Relaxed surfaces of ThNi5Si3 (Cmcm)

Miller indices refer to the conventional cell with roughly a = 3.7 Å, b = 11.7 Å, c = 11.6 Å. A slab's termination, or an adsorbate's site, needn't be the most stable one. Unless it was free, the lattice is the bulk crystal's, which may come from another functional.

A (130) slab (30 Ni, 18 Si and 6 Th atoms), relaxed in r2SCAN:
54
Lattice="8.023 0 0 0 11.5307 0 0 0 24.5241" pbc="T T F"
Si 0.696 8.648 8.021
Th 4.46 8.648 8.631
Ni 1.411 6.723 8.816
Ni 1.411 10.573 8.816
Ni 7.028 7.458 8.893
Ni 7.028 9.838 8.893
Si 7.636 0.404 9.189
Si 7.636 5.361 9.189
Ni 5.426 0.075 9.607
Ni 5.426 5.69 9.607
Si 3.225 6.087 9.912
Si 3.225 11.209 9.912
Ni 1.245 0.75 10.696
Ni 3.824 1.73 10.653
Th 6.755 2.883 10.697
Ni 3.824 4.035 10.653
Ni 1.245 5.016 10.696
Si 6.506 8.648 10.76
Th 1.68 8.648 10.997
Ni 7.114 6.507 11.227
Ni 7.114 10.789 11.227
Si 1.905 2.883 11.279
Ni 4.604 7.452 11.324
Ni 4.604 9.844 11.324
Si 5.184 0.413 11.846
Si 5.184 5.353 11.846
Ni 2.944 0 12.262
Ni 2.944 5.765 12.262
Si 0.703 6.178 12.678
Si 0.703 11.118 12.678
Ni 1.283 1.687 13.2
Ni 1.283 4.079 13.2
Si 3.983 8.648 13.245
Ni 6.796 0.742 13.297
Ni 6.796 5.024 13.297
Th 4.207 2.883 13.527
Si 7.404 2.883 13.764
Ni 4.642 6.515 13.828
Th 7.155 8.648 13.827
Ni 4.642 10.781 13.828
Ni 2.063 7.495 13.871
Ni 2.063 9.801 13.871
Si 2.663 0.322 14.612
Si 2.663 5.444 14.612
Ni 0.461 5.84 14.917
Ni 0.461 11.456 14.917
Si 6.274 6.17 15.335
Si 6.274 11.126 15.335
Ni 6.882 1.692 15.631
Ni 6.882 4.073 15.631
Ni 4.477 0.958 15.708
Ni 4.477 4.808 15.708
Th 1.428 2.883 15.893
Si 5.191 2.883 16.503

A (130) slab with CO added as an adsorbate (1 C, 30 Ni, 1 O, 18 Si and 6 Th atoms), relaxed in r2SCAN with the first 33 atoms held:
56
Lattice="8.023 0 0 0 11.5307 0 0 0 24.5241" pbc="T T F"
Si 0.696 8.648 6.771
Th 4.46 8.648 7.381
Ni 1.411 6.723 7.566
Ni 7.028 7.458 7.643
Ni 7.028 9.838 7.643
Ni 1.411 10.573 7.566
Si 7.636 0.404 7.939
Si 7.636 5.361 7.939
Ni 5.426 0.075 8.357
Ni 5.426 5.69 8.357
Si 3.225 6.087 8.662
Si 3.225 11.209 8.662
Ni 1.245 0.75 9.446
Ni 3.824 1.73 9.403
Th 6.755 2.883 9.447
Ni 3.824 4.035 9.403
Ni 1.245 5.016 9.446
Si 6.506 8.648 9.51
Th 1.68 8.648 9.747
Si 1.905 2.883 10.029
Ni 7.114 6.507 9.977
Ni 7.114 10.789 9.977
Ni 4.604 7.452 10.074
Ni 4.604 9.844 10.074
Si 5.184 0.413 10.596
Si 5.184 5.353 10.596
Ni 2.944 0 11.012
Ni 2.944 5.765 11.012
Si 0.703 6.178 11.428
Si 0.703 11.118 11.428
Ni 1.283 1.687 11.95
Ni 1.283 4.079 11.95
Si 3.983 8.648 11.995
Ni 6.8 0.75 12.02
Ni 6.8 5.015 12.02
Th 4.235 2.883 12.36
Si 7.44 2.883 12.49
Ni 4.626 6.507 12.583
Ni 2.067 7.492 12.623
Th 7.156 8.648 12.58
Ni 2.067 9.804 12.622
Ni 4.626 10.789 12.583
Si 2.642 0.336 13.379
Si 2.642 5.43 13.379
Ni 0.446 5.826 13.661
Ni 0.447 11.469 13.661
Si 6.27 6.179 14.066
Si 6.27 11.118 14.066
Ni 6.837 1.697 14.323
Ni 6.836 4.068 14.322
Ni 4.468 0.989 14.438
Ni 4.468 4.776 14.438
Th 1.424 2.883 14.853
Si 5.139 2.883 15.472
C 6.948 2.883 15.875
O 7.99 2.883 16.647

A (130) slab with CO added as an adsorbate (1 C, 30 Ni, 1 O, 18 Si and 6 Th atoms), relaxed in r2SCAN with the first 33 atoms held:
56
Lattice="8.023 0 0 0 11.5307 0 0 0 24.5241" pbc="T T F"
Si 0.696 8.648 6.771
Th 4.46 8.648 7.381
Ni 1.411 6.723 7.566
Ni 7.028 7.458 7.643
Ni 7.028 9.838 7.643
Ni 1.411 10.573 7.566
Si 7.636 0.404 7.939
Si 7.636 5.361 7.939
Ni 5.426 0.075 8.357
Ni 5.426 5.69 8.357
Si 3.225 6.087 8.662
Si 3.225 11.209 8.662
Ni 1.245 0.75 9.446
Ni 3.824 1.73 9.403
Th 6.755 2.883 9.447
Ni 3.824 4.035 9.403
Ni 1.245 5.016 9.446
Si 6.506 8.648 9.51
Th 1.68 8.648 9.747
Si 1.905 2.883 10.029
Ni 7.114 6.507 9.977
Ni 7.114 10.789 9.977
Ni 4.604 7.452 10.074
Ni 4.604 9.844 10.074
Si 5.184 0.413 10.596
Si 5.184 5.353 10.596
Ni 2.944 0 11.012
Ni 2.944 5.765 11.012
Si 0.703 6.178 11.428
Si 0.703 11.118 11.428
Ni 1.283 1.687 11.95
Ni 1.283 4.079 11.95
Si 3.983 8.648 11.995
Ni 6.796 0.743 12.044
Ni 6.795 5.025 12.045
Th 4.214 2.882 12.269
Si 7.404 2.884 12.511
Th 7.086 8.646 12.538
Ni 4.642 6.51 12.581
Ni 4.642 10.786 12.58
Ni 2.102 7.475 12.729
Ni 2.098 9.82 12.728
Si 2.668 0.37 13.353
Si 2.667 5.393 13.353
Ni 0.46 5.807 13.678
Ni 0.46 11.489 13.678
Si 6.269 6.17 14.083
C 1.688 8.648 14.129
Si 6.271 11.127 14.081
Ni 6.869 1.695 14.375
Ni 6.869 4.071 14.375
Ni 4.474 0.955 14.476
Ni 4.473 4.808 14.474
Th 1.404 2.882 14.662
Si 5.185 2.882 15.26
O 1.461 8.647 15.281

A (130) slab (30 Ni, 18 Si and 6 Th atoms), relaxed in HSE06+D4 with the first 33 atoms held:
54
Lattice="8.023 0 0 0 11.5307 0 0 0 24.5241" pbc="T T F"
Si 0.696 8.648 6.771
Th 4.46 8.648 7.381
Ni 1.411 6.723 7.566
Ni 7.028 7.458 7.643
Ni 7.028 9.838 7.643
Ni 1.411 10.573 7.566
Si 7.636 0.404 7.939
Si 7.636 5.361 7.939
Ni 5.426 0.075 8.357
Ni 5.426 5.69 8.357
Si 3.225 6.087 8.662
Si 3.225 11.209 8.662
Ni 1.245 0.75 9.446
Ni 3.824 1.73 9.403
Th 6.755 2.883 9.447
Ni 3.824 4.035 9.403
Ni 1.245 5.016 9.446
Si 6.506 8.648 9.51
Th 1.68 8.648 9.747
Si 1.905 2.883 10.029
Ni 7.114 6.507 9.977
Ni 7.114 10.789 9.977
Ni 4.604 7.452 10.074
Ni 4.604 9.844 10.074
Si 5.184 0.413 10.596
Si 5.184 5.353 10.596
Ni 2.944 0 11.012
Ni 2.944 5.765 11.012
Si 0.703 6.178 11.428
Si 0.703 11.118 11.428
Ni 1.283 1.687 11.95
Ni 1.283 4.079 11.95
Si 3.983 8.648 11.995
Ni 6.811 0.765 11.985
Ni 6.811 5 11.985
Th 4.206 2.883 12.217
Si 7.411 2.883 12.469
Ni 4.668 6.524 12.538
Th 7.138 8.648 12.514
Ni 4.668 10.772 12.538
Ni 2.081 7.487 12.596
Ni 2.081 9.809 12.596
Si 2.683 0.317 13.306
Si 2.683 5.448 13.306
Ni 0.486 5.851 13.647
Ni 0.486 11.445 13.647
Si 6.294 6.136 13.993
Si 6.294 11.16 13.993
Ni 6.905 1.691 14.319
Ni 6.905 4.075 14.319
Ni 4.483 0.952 14.417
Ni 4.483 4.813 14.417
Th 1.426 2.883 14.569
Si 5.232 2.883 15.139

A (130) slab with CO added as an adsorbate (1 C, 30 Ni, 1 O, 18 Si and 6 Th atoms), relaxed in HSE06+D4 with the first 33 atoms held:
56
Lattice="8.023 0 0 0 11.5307 0 0 0 24.5241" pbc="T T F"
Si 0.696 8.648 6.771
Th 4.46 8.648 7.381
Ni 1.411 6.723 7.566
Ni 7.028 7.458 7.643
Ni 7.028 9.838 7.643
Ni 1.411 10.573 7.566
Si 7.636 0.404 7.939
Si 7.636 5.361 7.939
Ni 5.426 0.075 8.357
Ni 5.426 5.69 8.357
Si 3.225 6.087 8.662
Si 3.225 11.209 8.662
Ni 1.245 0.75 9.446
Ni 3.824 1.73 9.403
Th 6.755 2.883 9.447
Ni 3.824 4.035 9.403
Ni 1.245 5.016 9.446
Si 6.506 8.648 9.51
Th 1.68 8.648 9.747
Si 1.905 2.883 10.029
Ni 7.114 6.507 9.977
Ni 7.114 10.789 9.977
Ni 4.604 7.452 10.074
Ni 4.604 9.844 10.074
Si 5.184 0.413 10.596
Si 5.184 5.353 10.596
Ni 2.944 0 11.012
Ni 2.944 5.765 11.012
Si 0.703 6.178 11.428
Si 0.703 11.118 11.428
Ni 1.283 1.687 11.95
Ni 1.283 4.079 11.95
Si 3.983 8.648 11.995
Ni 6.813 0.762 11.981
Ni 6.813 5.003 11.982
Th 4.206 2.883 12.206
Si 7.405 2.883 12.464
Ni 4.67 6.523 12.538
Th 7.088 8.648 12.482
Ni 4.67 10.773 12.538
Ni 2.117 7.477 12.694
Ni 2.117 9.819 12.694
Si 2.686 0.36 13.299
Si 2.686 5.405 13.299
Ni 0.487 5.835 13.665
Ni 0.486 11.461 13.665
Si 6.292 6.139 13.99
Si 6.292 11.157 13.989
C 1.731 8.648 14.089
Ni 6.898 1.691 14.317
Ni 6.898 4.074 14.317
Ni 4.487 0.957 14.414
Ni 4.487 4.809 14.414
Th 1.404 2.883 14.581
Si 5.225 2.883 15.141
O 1.562 8.648 15.24

A (130) slab with CO added as an adsorbate (1 C, 30 Ni, 1 O, 18 Si and 6 Th atoms), relaxed in HSE06+D4 with the first 33 atoms held:
56
Lattice="8.023 0 0 0 11.5307 0 0 0 24.5241" pbc="T T F"
Si 0.696 8.648 6.771
Th 4.46 8.648 7.381
Ni 1.411 6.723 7.566
Ni 7.028 7.458 7.643
Ni 7.028 9.838 7.643
Ni 1.411 10.573 7.566
Si 7.636 0.404 7.939
Si 7.636 5.361 7.939
Ni 5.426 0.075 8.357
Ni 5.426 5.69 8.357
Si 3.225 6.087 8.662
Si 3.225 11.209 8.662
Ni 1.245 0.75 9.446
Ni 3.824 1.73 9.403
Th 6.755 2.883 9.447
Ni 3.824 4.035 9.403
Ni 1.245 5.016 9.446
Si 6.506 8.648 9.51
Th 1.68 8.648 9.747
Si 1.905 2.883 10.029
Ni 7.114 6.507 9.977
Ni 7.114 10.789 9.977
Ni 4.604 7.452 10.074
Ni 4.604 9.844 10.074
Si 5.184 0.413 10.596
Si 5.184 5.353 10.596
Ni 2.944 0 11.012
Ni 2.944 5.765 11.012
Si 0.703 6.178 11.428
Si 0.703 11.118 11.428
Ni 1.283 1.687 11.95
Ni 1.283 4.079 11.95
Si 3.983 8.648 11.995
Ni 6.818 0.775 11.953
Ni 6.818 4.991 11.952
Th 4.24 2.883 12.313
Si 7.452 2.883 12.434
Ni 4.656 6.516 12.544
Th 7.13 8.648 12.517
Ni 4.656 10.78 12.544
Ni 2.084 7.487 12.604
Ni 2.084 9.809 12.603
Si 2.658 0.334 13.326
Si 2.658 5.431 13.326
Ni 0.471 5.847 13.641
Ni 0.471 11.448 13.641
Si 6.297 6.147 13.978
Si 6.297 11.149 13.978
Ni 6.858 4.064 14.25
Ni 6.859 1.702 14.25
Ni 4.479 0.984 14.387
Ni 4.479 4.781 14.387
Th 1.426 2.883 14.766
Si 5.18 2.883 15.363
C 6.959 2.883 15.796
O 8.007 2.883 16.549
